Relaxed crystal structures

CsCu4SeS2 (P4/mmm), relaxed in r2SCAN:
{"group": "P4/mmm", "cell": {"a": 3.929, "c": 10.133}, "sites": [["Cs", "1a", 0, 0, 0], ["Cu", "4i", 0, 0.5, 0.3374], ["Se", "1b", 0, 0, 0.5], ["S", "2h", 0.5, 0.5, 0.2217]]}

CsRh4P3 (P4/mmm), relaxed in r2SCAN:
{"group": "P4/mmm", "cell": {"a": 3.903, "c": 10.049}, "sites": [["Cs", "1a", 0, 0, 0], ["Rh", "4i", 0, 0.5, 0.3593], ["P", "1b", 0, 0, 0.5], ["P", "2h", 0.5, 0.5, 0.2369]]}

Ca3BiF4 (P4/mmm), relaxed in r2SCAN:
{"group": "P4/mmm", "cell": {"a": 3.849, "c": 9.546}, "sites": [["Bi", "1a", 0, 0, 0], ["F", "4i", 0, 0.5, 0.3586], ["Ca", "1b", 0, 0, 0.5], ["Ca", "2h", 0.5, 0.5, 0.2209]]}

Ca3BiH4 (P4/mmm), relaxed in r2SCAN:
{"group": "P4/mmm", "cell": {"a": 3.829, "c": 9.39}, "sites": [["Bi", "1a", 0, 0, 0], ["H", "4i", 0, 0.5, 0.3572], ["Ca", "1b", 0, 0, 0.5], ["Ca", "2h", 0.5, 0.5, 0.2209]]}

TlCa3F4 (P4/mmm), relaxed in PBE:
{"group": "P4/mmm", "cell": {"a": 3.848, "c": 10.048}, "sites": [["Tl", "1a", 0, 0, 0], ["F", "4i", 0, 0.5, 0.3626], ["Ca", "1b", 0, 0, 0.5], ["Ca", "2h", 0.5, 0.5, 0.229]]}

Ca3TlH4 (P4/mmm), relaxed in r2SCAN:
{"group": "P4/mmm", "cell": {"a": 3.78, "c": 9.62}, "sites": [["Tl", "1a", 0, 0, 0], ["H", "4i", 0, 0.5, 0.3591], ["Ca", "1b", 0, 0, 0.5], ["Ca", "2h", 0.5, 0.5, 0.2253]]}

Ca3PbH4 (P4/mmm), relaxed in r2SCAN:
{"group": "P4/mmm", "cell": {"a": 3.743, "c": 9.817}, "sites": [["Pb", "1a", 0, 0, 0], ["H", "4i", 0, 0.5, 0.3619], ["Ca", "1b", 0, 0, 0.5], ["Ca", "2h", 0.5, 0.5, 0.2301]]}

Ca2YPbH4 (P4/mmm), relaxed in r2SCAN:
{"group": "P4/mmm", "cell": {"a": 3.751, "c": 9.341}, "sites": [["Pb", "1a", 0, 0, 0], ["H", "4i", 0, 0.5, 0.3671], ["Y", "1b", 0, 0, 0.5], ["Ca", "2h", 0.5, 0.5, 0.2203]]}

Ca2MgBiH4 (P4/mmm), relaxed in PBE:
{"group": "P4/mmm", "cell": {"a": 3.684, "c": 9.255}, "sites": [["Bi", "1a", 0, 0, 0], ["H", "4i", 0, 0.5, 0.3718], ["Mg", "1b", 0, 0, 0.5], ["Ca", "2h", 0.5, 0.5, 0.2347]]}
